Relaxed crystal structures

Nb3Mn2Si3 (Cmcm), relaxed in r2SCAN:
{"group": "Cmcm", "cell": {"a": 3.556, "b": 10.411, "c": 12.614}, "sites": [["Nb", "8f", 0, 0.4394, 0.1199], ["Nb", "4c", 0, 0.1404, 0.25], ["Mn", "8f", 0, 0.7303, 0.0834], ["Si", "8f", 0, 0.1003, 0.041], ["Si", "4c", 0, 0.8414, 0.25]]}
